Relaxed structures: Hf2V2C3

In Hf2V2C3, one Hf atom in 10 was replaced by Y or Zr. All runs used one cell of 35 atoms, in which the atoms and the lattice relaxed.

Hf2V2C3 (started in C2/m), relaxed in HSE06:
{"group": "P-1", "cell": {"a": 3.139, "b": 5.236, "c": 5.566, "alpha": 107.2, "beta": 106.37, "gamma": 90.0}, "sites": [["C", "1a", 0, 0, 0], ["C", "2i", 0.2483, 0.7378, 0.4966], ["Hf", "2i", 0.3873, 0.1595, 0.7743], ["V", "2i", 0.1496, 0.3424, 0.2994]]}

Hf2V2C3 (started in C2/m), relaxed in HSEsol:
{"group": "P-1", "cell": {"a": 3.118, "b": 5.203, "c": 5.53, "alpha": 107.13, "beta": 106.37, "gamma": 90.0}, "sites": [["C", "1a", 0, 0, 0], ["C", "2i", 0.2485, 0.7381, 0.4971], ["Hf", "2i", 0.3873, 0.1598, 0.7743], ["V", "2i", 0.1494, 0.3427, 0.2989]]}

Y substituting for Hf in Hf2V2C3 (C2/m), 1 in 10, relaxed in r2SCAN:
35
Lattice="5.3919 4.7498 -0.0197 3.7674 -4.7495 5.0077 1.6237 -6.3325 -5.0269" pbc="T T T"
Hf 5.539 -3.154 -4.255
C 3.863 -4.697 -3.704
V 2.662 -6.325 -3.304
V 2.664 -3.144 -3.301
V 4.304 -7.933 -1.727
V 4.301 -4.727 -1.731
V 4.334 -1.577 -1.73
C 3.081 0.009 -1.361
C 3.085 -6.334 -1.322
C 8.478 -4.765 -1.341
C 3.082 -3.151 -1.313
Hf 6.875 -6.342 -0.796
Hf 6.875 -3.19 -0.837
Hf 1.495 -1.56 -0.798
Hf 6.868 0.001 -0.818
C 5.433 1.627 -0.052
C 5.383 -7.913 -0.018
C 5.386 -4.754 -0.026
C 5.437 -1.629 -0.05
Hf 3.919 -6.331 0.769
Hf 9.313 -4.751 0.756
Hf 3.924 -3.178 0.773
Y 3.957 0.003 0.893
C 7.694 -6.329 1.28
C 7.71 -3.175 1.273
C 2.256 -1.623 1.324
C 7.695 -0.006 1.281
V 6.464 -4.745 1.677
V 6.486 -1.62 1.675
V 6.459 1.59 1.685
V 8.103 -3.171 3.276
V 8.086 -0.006 3.272
C 6.858 -1.589 3.682
Hf 5.244 -3.159 4.211
C 3.763 -4.745 5.001

Y substituting for Hf in Hf2V2C3 (C2/m), 1 in 10, relaxed in PBEsol:
35
Lattice="5.3532 4.7169 -0.0117 3.7476 -4.7164 4.9846 1.6048 -6.2887 -4.9963" pbc="T T T"
Hf 5.493 -3.134 -4.224
C 3.831 -4.668 -3.68
V 2.639 -6.283 -3.281
V 2.639 -3.121 -3.277
V 4.271 -7.878 -1.714
V 4.268 -4.695 -1.717
V 4.299 -1.566 -1.716
C 3.063 -6.29 -1.308
C 8.416 -4.732 -1.32
C 3.059 -3.13 -1.299
C 3.062 0.009 -1.342
Hf 6.823 -6.297 -0.782
Hf 6.825 -3.167 -0.82
Hf 1.483 -1.549 -0.79
Hf 6.818 0.001 -0.802
C 5.345 -7.859 -0.011
C 5.348 -4.721 -0.019
C 5.395 -1.616 -0.04
C 5.392 1.615 -0.043
Hf 3.893 -6.287 0.769
Hf 9.247 -4.719 0.764
Hf 3.896 -3.156 0.774
Y 3.931 0.003 0.891
C 7.638 -6.285 1.282
C 7.655 -3.153 1.274
C 2.242 -1.609 1.316
C 7.64 -0.006 1.283
V 6.418 -4.712 1.679
V 6.44 -1.606 1.678
V 6.414 1.576 1.687
V 8.049 -3.148 3.266
V 8.035 -0.007 3.263
C 6.815 -1.578 3.673
Hf 5.212 -3.137 4.196
C 3.744 -4.713 4.978

Y substituting for Hf in Hf2V2C3 (C2/m), 1 in 10, relaxed in HSE06:
35
Lattice="5.3767 4.7271 -0.029 3.7484 -4.7272 4.9747 1.6279 -6.3022 -5.0025" pbc="T T T"
Hf 5.53 -3.141 -4.232
C 3.85 -4.679 -3.683
V 2.66 -6.295 -3.295
V 2.662 -3.131 -3.29
V 4.297 -7.896 -1.722
V 4.293 -4.706 -1.726
V 4.326 -1.572 -1.726
C 8.468 -4.743 -1.356
C 3.091 0.009 -1.365
C 3.09 -6.304 -1.327
C 3.088 -3.136 -1.319
Hf 6.859 -3.174 -0.853
Hf 6.858 -6.312 -0.811
Hf 1.493 -1.554 -0.806
Hf 6.85 0 -0.834
C 5.417 -1.617 -0.055
C 5.414 1.616 -0.058
C 5.368 -7.875 -0.025
C 5.371 -4.731 -0.034
Hf 9.286 -4.728 0.746
Hf 3.907 -6.299 0.768
Hf 3.911 -3.161 0.772
Y 3.94 0.003 0.882
C 7.658 -6.298 1.268
C 7.673 -3.159 1.261
C 2.238 -1.613 1.32
C 7.661 -0.006 1.269
V 6.442 -4.722 1.655
V 6.463 -1.611 1.652
V 6.437 1.583 1.662
V 8.077 -3.155 3.246
V 8.059 -0.006 3.244
C 6.845 -1.582 3.643
Hf 5.223 -3.145 4.17
C 3.745 -4.724 4.969

Zr substituting for Hf in Hf2V2C3 (C2/m), 1 in 10, relaxed in r2SCAN:
35
Lattice="5.3625 4.7304 -0.0066 3.7589 -4.7298 5.0057 1.6029 -6.3069 -5.0127" pbc="T T T"
Hf 5.498 -3.151 -4.227
C 3.88 -4.718 -3.705
V 2.654 -6.306 -3.294
V 2.655 -3.149 -3.293
V 4.302 -7.886 -1.721
V 4.301 -4.727 -1.722
V 4.308 -1.576 -1.724
C 3.071 -6.307 -1.31
C 8.433 -4.733 -1.317
C 3.07 -3.15 -1.308
C 3.07 0.002 -1.319
Hf 6.828 -6.308 -0.798
Hf 6.83 -3.157 -0.802
Hf 1.469 -1.573 -0.793
Hf 6.828 0 -0.799
C 5.36 -7.883 -0.007
C 5.362 -4.731 -0.008
C 5.373 -1.587 -0.014
C 5.372 1.587 -0.014
Hf 3.897 -6.306 0.785
Hf 9.259 -4.73 0.78
Hf 3.897 -3.155 0.786
Zr 3.9 0.001 0.802
C 7.653 -6.306 1.296
C 7.657 -3.155 1.295
C 2.28 -1.586 1.308
C 7.655 -0.001 1.296
V 6.42 -4.729 1.707
V 6.426 -1.582 1.707
V 6.42 1.577 1.71
V 8.068 -3.153 3.282
V 8.064 0 3.282
C 6.831 -1.577 3.695
Hf 5.224 -3.152 4.214
C 3.758 -4.729 5.005

Zr substituting for Hf in Hf2V2C3 (C2/m), 1 in 10, relaxed in PBEsol:
35
Lattice="5.3238 4.6977 0.0026 3.7401 -4.6968 4.9852 1.5827 -6.2632 -4.9835" pbc="T T T"
Hf 5.451 -3.13 -4.197
C 3.844 -4.687 -3.681
V 2.627 -6.263 -3.269
V 2.627 -3.127 -3.269
V 4.271 -7.831 -1.708
V 4.27 -4.694 -1.709
V 4.276 -1.565 -1.71
C 3.049 -6.263 -1.296
C 8.372 -4.7 -1.294
C 3.049 -3.129 -1.295
C 3.049 0.002 -1.303
Hf 6.778 -6.264 -0.781
Hf 6.779 -3.135 -0.784
Hf 1.457 -1.562 -0.784
Hf 6.778 0 -0.781
C 5.322 -7.828 0.002
C 5.323 -4.698 0.001
C 5.333 -1.574 -0.004
C 5.332 1.575 -0.004
Hf 3.869 -6.262 0.785
Hf 9.192 -4.698 0.789
Hf 3.87 -3.132 0.787
Zr 3.872 0.001 0.8
C 7.597 -6.262 1.3
C 7.6 -3.133 1.299
C 2.264 -1.574 1.303
C 7.598 -0.001 1.301
V 6.373 -4.696 1.711
V 6.379 -1.57 1.712
V 6.374 1.565 1.714
V 8.018 -3.131 3.275
V 8.014 0 3.275
C 6.79 -1.566 3.689
Hf 5.194 -3.13 4.202
C 3.74 -4.696 4.985

Zr substituting for Hf in Hf2V2C3 (C2/m), 1 in 10, relaxed in HSE06:
35
Lattice="5.3468 4.7111 -0.0155 3.7395 -4.7105 4.9721 1.6062 -6.2808 -4.9876" pbc="T T T"
Hf 5.489 -3.139 -4.204
C 3.867 -4.702 -3.684
V 2.655 -6.281 -3.284
V 2.655 -3.138 -3.283
V 4.292 -7.853 -1.716
V 4.291 -4.708 -1.717
V 4.296 -1.57 -1.718
C 3.075 -6.281 -1.315
C 8.421 -4.713 -1.331
C 3.075 -3.138 -1.314
C 3.075 0.002 -1.322
Hf 6.809 -6.282 -0.812
Hf 6.81 -3.143 -0.817
Hf 1.464 -1.568 -0.799
Hf 6.808 0 -0.813
C 5.345 -7.851 -0.016
C 5.346 -4.711 -0.017
C 5.354 -1.577 -0.02
C 0 0 -0.001
C 5.353 1.577 -0.021
Hf 3.884 -6.28 0.783
Hf 9.23 -4.71 0.768
Hf 3.884 -3.14 0.784
Zr 3.885 0.001 0.793
C 7.617 -6.28 1.284
C 7.62 -3.141 1.283
C 2.263 -1.577 1.304
C 7.618 0 1.284
V 6.4 -4.71 1.684
V 6.404 -1.574 1.684
V 6.4 1.571 1.687
V 8.037 -3.14 3.254
V 8.033 0 3.254
C 6.816 -1.571 3.656
Hf 5.202 -3.14 4.174

Zr substituting for Hf in Hf2V2C3 (C2/m), 1 in 10, relaxed in HSEsol:
35
Lattice="5.3123 4.6802 -0.012 3.7185 -4.6796 4.9452 1.5927 -6.2397 -4.9573" pbc="T T T"
Hf 5.451 -3.118 -4.174
C 3.838 -4.671 -3.661
V 2.632 -6.239 -3.261
V 2.633 -3.117 -3.261
V 4.265 -7.801 -1.704
V 4.265 -4.677 -1.705
V 4.27 -1.559 -1.707
C 3.056 -6.24 -1.304
C 8.368 -4.682 -1.317
C 3.056 -3.117 -1.303
C 3.056 0.002 -1.311
Hf 6.765 -6.241 -0.805
Hf 6.766 -3.123 -0.809
Hf 1.455 -1.557 -0.795
Hf 6.764 0 -0.806
C 5.31 -7.799 -0.012
C 5.311 -4.68 -0.013
C 5.32 -1.567 -0.017
C 5.319 1.567 -0.017
Hf 3.859 -6.239 0.783
Hf 9.17 -4.679 0.771
Hf 3.859 -3.12 0.783
Zr 3.86 0.001 0.793
C 7.567 -6.239 1.28
C 7.57 -3.121 1.279
C 2.247 -1.567 1.296
C 7.568 0 1.28
V 6.356 -4.679 1.68
V 6.361 -1.564 1.68
V 6.357 1.56 1.682
V 7.99 -3.119 3.238
V 7.986 0 3.238
C 6.776 -1.56 3.64
Hf 5.171 -3.119 4.151
C 3.718 -4.679 4.945
